Relaxed structures from a DFT study of Ge on Si's site next to N on O's site in SiO2 (P3221)

They can include metastable forms, forms that only their symmetry keeps from distorting, and reference structures, such as a clean host or a free molecule. Many lattices were held, and may come from another functional. Learned potentials proposed many of the starting structures, and made any amorphous part.

A supercell with the defect (1 Ge, 1 N, 47 O and 23 Si atoms, charge +1, net moment 2 μB), relaxed in r2SCAN:
72
Lattice="0 -8.5203 -5.416 0 8.5203 -5.416 9.8384 0 -5.416" pbc="T T T"
Si 8.796 1.981 -14.359
O 8.171 0.606 -13.803
O 6.298 -1.134 -13.277
O 8.811 3.074 -13.18
Si 9.682 -4.283 -12.629
Si 7.243 -0.001 -12.618
Si 9.742 4.262 -12.605
O 8.719 -3.142 -12.017
O 6.306 1.139 -11.976
O 8.782 5.416 -12.017
O 8.174 -0.633 -11.461
O 5.715 3.651 -11.488
O 3.185 -0.577 -11.431
Si 8.696 6.526 -10.851
Si 3.708 -1.961 -10.81
Si 8.685 -2.032 -10.842
Si 6.258 2.279 -10.833
O 5.215 -1.82 -10.257
O 2.818 2.455 -10.294
O 7.871 -5.975 -10.174
O 7.723 2.518 -10.205
O 7.664 -2.568 -9.705
O 7.673 6.028 -9.697
O 2.757 -2.493 -9.629
O 0.42 1.752 -9.568
O 5.269 1.798 -9.637
Si 6.207 -2.313 -9.07
Si 3.768 1.966 -9.089
Si 6.226 6.336 -9.078
Si 1.283 -2.257 -9.004
Si 8.716 1.992 -9.042
O 5.615 4.947 -8.469
O 0.778 -3.651 -8.37
O 5.648 -3.697 -8.448
O 3.253 0.612 -8.397
O 8.178 0.588 -8.443
O 6.298 -1.197 -7.91
O 1.341 -1.121 -7.856
O 3.736 3.144 -7.937
O 3.768 -5.403 -7.813
O 8.746 3.081 -7.845
Si 4.557 4.403 -7.416
Si 7.249 -0.054 -7.296
Si 4.747 -4.264 -7.217
Si 2.287 0.024 -7.232
O 6.238 1.074 -6.678
O 1.264 -7.401 -6.571
O 3.851 -3.087 -6.578
O 1.377 1.199 -6.606
O 3.693 5.458 -6.609
N 5.589 3.637 -6.163
O 3.205 -0.588 -6.052
O 8.155 -0.613 -6.081
O 0.765 -4.885 -6.026
O 0.856 3.702 -6.008
Si 1.306 -6.273 -5.414
Si 3.759 -1.961 -5.424
Si 1.35 2.287 -5.41
Ge 6.311 2.108 -5.305
O 0.307 -1.812 -4.782
O 5.225 -1.662 -4.809
O 2.843 2.481 -4.8
O 0.302 6.768 -4.769
O 2.796 -2.484 -4.226
O 0.357 1.784 -4.236
O 5.243 1.671 -4.041
Si 1.31 -2.288 -3.609
Si 3.722 1.98 -3.539
O 0.823 -3.692 -2.977
O 3.151 0.605 -2.946
O 1.33 -1.191 -2.419
Si 2.223 -0.014 -1.779

A supercell with the defect (1 Ge, 1 N, 47 O and 23 Si atoms, charge +1, net moment 2 μB), relaxed in HSE06:
72
Lattice="0 -8.5203 -5.416 0 8.5203 -5.416 9.8384 0 -5.416" pbc="T T T"
Si 8.798 1.986 -14.357
O 8.175 0.616 -13.796
O 6.308 -1.123 -13.288
O 8.827 3.08 -13.184
Si 9.683 -4.285 -12.628
Si 7.252 -0.002 -12.619
Si 9.754 4.262 -12.603
O 8.72 -3.156 -12.005
O 6.318 1.131 -11.968
O 8.794 5.405 -12.006
O 8.18 -0.646 -11.473
O 5.717 3.638 -11.498
O 3.186 -0.589 -11.439
Si 8.693 6.52 -10.85
Si 3.703 -1.966 -10.807
Si 8.678 -2.04 -10.842
Si 6.253 2.273 -10.834
O 2.807 2.452 -10.291
O 7.856 -5.972 -10.155
O 5.198 -1.816 -10.24
O 7.709 2.52 -10.195
O 7.646 -2.566 -9.717
O 7.656 6.03 -9.712
O 2.741 -2.496 -9.64
O 0.41 1.75 -9.579
O 5.256 1.796 -9.649
Si 6.201 -2.305 -9.067
Si 3.763 1.973 -9.092
Si 6.22 6.344 -9.08
Si 1.278 -2.253 -9.001
Si 8.71 1.998 -9.044
O 5.62 4.961 -8.461
O 5.652 -3.684 -8.437
O 0.777 -3.639 -8.358
O 3.253 0.626 -8.391
O 8.182 0.597 -8.438
O 6.307 -1.187 -7.916
O 1.351 -1.114 -7.864
O 8.749 3.089 -7.853
O 3.746 3.151 -7.949
O 3.775 -5.392 -7.823
Si 4.557 4.408 -7.426
Si 7.261 -0.055 -7.296
Si 4.753 -4.262 -7.217
Si 2.293 0.025 -7.234
O 6.263 1.069 -6.663
O 1.269 -7.411 -6.566
O 3.862 -3.094 -6.567
O 1.384 1.189 -6.597
O 3.708 5.447 -6.596
N 5.598 3.617 -6.175
O 3.212 -0.596 -6.065
O 8.167 -0.624 -6.094
O 0.763 -4.9 -6.036
O 0.866 3.692 -6.015
Si 1.303 -6.28 -5.417
Si 3.756 -1.963 -5.425
Si 1.347 2.28 -5.409
Ge 6.319 2.087 -5.294
O 0.291 -1.817 -4.771
O 5.21 -1.655 -4.797
O 2.83 2.477 -4.789
O 0.287 6.767 -4.754
O 2.782 -2.482 -4.24
O 0.342 1.786 -4.248
O 5.231 1.679 -4.055
Si 1.306 -2.283 -3.611
Si 3.72 1.986 -3.537
O 0.831 -3.68 -2.967
O 3.16 0.617 -2.932
O 1.341 -1.181 -2.433
Si 2.23 -0.014 -1.78

A supercell with the defect (1 Ge, 1 N, 47 O and 23 Si atoms, charge +1, net moment 2 μB), relaxed in PBEsol:
72
Lattice="0 -8.5203 -5.416 0 8.5203 -5.416 9.8384 0 -5.416" pbc="T T T"
Si 8.786 1.976 -14.368
O 8.162 0.585 -13.824
O 6.279 -1.149 -13.255
O 8.784 3.064 -13.17
Si 9.675 -4.279 -12.63
Si 7.233 0.001 -12.619
Si 9.726 4.261 -12.609
O 8.709 -3.121 -12.036
O 6.286 1.155 -11.995
O 8.761 5.43 -12.035
O 5.712 3.677 -11.473
O 3.188 -0.555 -11.416
O 8.171 -0.606 -11.443
Si 8.704 6.536 -10.85
Si 3.719 -1.952 -10.808
Si 8.691 -2.019 -10.842
Si 6.259 2.29 -10.835
O 5.238 -1.798 -10.269
O 2.829 2.468 -10.298
O 7.881 -5.968 -10.201
O 7.738 2.533 -10.219
O 7.687 -2.574 -9.688
O 7.699 6.024 -9.675
O 2.782 -2.503 -9.613
O 0.429 1.744 -9.558
O 5.284 1.79 -9.624
Si 6.214 -2.318 -9.071
Si 3.772 1.958 -9.085
Si 6.235 6.327 -9.072
Si 1.292 -2.265 -9.006
Si 8.715 1.988 -9.04
O 5.645 -3.719 -8.47
O 8.168 0.572 -8.458
O 5.626 4.919 -8.48
O 0.777 -3.673 -8.392
O 3.258 0.589 -8.405
O 6.284 -1.216 -7.883
O 3.72 3.136 -7.921
O 3.754 -5.419 -7.8
O 1.329 -1.137 -7.838
O 8.73 3.071 -7.826
Si 4.574 4.39 -7.394
Si 7.239 -0.052 -7.289
Si 4.738 -4.264 -7.223
Si 2.281 0.02 -7.227
O 6.209 1.078 -6.684
O 1.257 -7.385 -6.588
O 3.832 -3.075 -6.601
O 1.359 1.208 -6.623
O 3.688 5.472 -6.621
O 8.157 -0.586 -6.062
N 5.584 3.65 -6.148
O 0.764 -4.86 -6.011
O 3.202 -0.57 -6.027
O 0.844 3.717 -5.995
Si 1.305 -6.264 -5.414
Si 3.761 -1.961 -5.422
Si 1.348 2.291 -5.411
Ge 6.303 2.138 -5.319
O 0.328 -1.793 -4.797
O 5.243 -1.669 -4.821
O 2.855 2.489 -4.816
O 0.329 6.779 -4.789
O 2.812 -2.502 -4.211
O 0.37 1.771 -4.221
O 5.262 1.66 -4.034
Si 1.313 -2.296 -3.608
Si 3.729 1.971 -3.547
O 0.813 -3.712 -2.996
O 3.153 0.581 -2.968
O 1.319 -1.205 -2.4
Si 2.221 -0.014 -1.781

A supercell with the defect (1 Ge, 1 N, 47 O and 23 Si atoms, charge +1, net moment 2 μB), relaxed in RPBE:
72
Lattice="0 -8.5203 -5.416 0 8.5203 -5.416 9.8384 0 -5.416" pbc="T T T"
Si 8.79 1.973 -14.364
O 8.162 0.571 -13.835
O 6.265 -1.159 -13.243
O 8.766 3.057 -13.156
Si 9.669 -4.278 -12.633
Si 7.226 0.001 -12.619
Si 9.715 4.263 -12.608
O 8.696 -3.111 -12.051
O 6.271 1.162 -12.003
O 8.745 5.44 -12.043
O 5.714 3.693 -11.464
O 8.172 -0.588 -11.432
O 3.193 -0.533 -11.409
Si 8.696 -2.012 -10.845
Si 3.724 -1.942 -10.811
Si 6.262 2.295 -10.834
Si 8.705 6.543 -10.847
O 5.254 -1.794 -10.284
O 2.842 2.478 -10.304
O 7.896 -5.955 -10.206
O 7.751 2.54 -10.228
O 7.703 -2.583 -9.678
O 7.715 6.013 -9.659
O 2.796 -2.505 -9.606
O 5.296 1.782 -9.613
O 0.442 1.741 -9.546
Si 6.219 -2.327 -9.073
Si 3.775 1.952 -9.083
Si 6.24 6.317 -9.069
Si 1.296 -2.268 -9.006
Si 8.719 1.983 -9.039
O 5.646 -3.737 -8.485
O 8.173 0.554 -8.468
O 5.631 4.898 -8.487
O 0.778 -3.689 -8.407
O 3.258 0.572 -8.414
O 6.272 -1.227 -7.875
O 3.71 3.126 -7.905
O 3.741 -5.429 -7.789
O 1.317 -1.147 -7.822
O 8.714 3.064 -7.815
Si 4.562 4.395 -7.397
Si 7.232 -0.054 -7.292
Si 4.733 -4.265 -7.225
Si 2.277 0.018 -7.223
O 6.193 1.088 -6.706
O 1.242 -7.377 -6.594
O 3.817 -3.068 -6.616
O 1.348 1.213 -6.627
O 3.671 5.486 -6.637
N 5.584 3.677 -6.13
O 0.768 -4.843 -6.004
O 3.208 -0.556 -6.014
O 8.149 -0.57 -6.047
O 0.844 3.734 -5.987
Si 1.309 -6.255 -5.412
Si 3.765 -1.959 -5.422
Si 1.352 2.3 -5.41
Ge 6.308 2.133 -5.316
O 0.343 -1.781 -4.81
O 5.259 -1.669 -4.831
O 2.871 2.504 -4.828
O 0.341 6.793 -4.798
O 2.823 -2.513 -4.203
O 0.384 1.768 -4.209
O 5.27 1.64 -4.021
Si 1.314 -2.3 -3.609
Si 3.728 1.965 -3.547
O 0.804 -3.725 -3.009
O 3.143 0.567 -2.985
O 1.304 -1.214 -2.389
Si 2.212 -0.013 -1.781
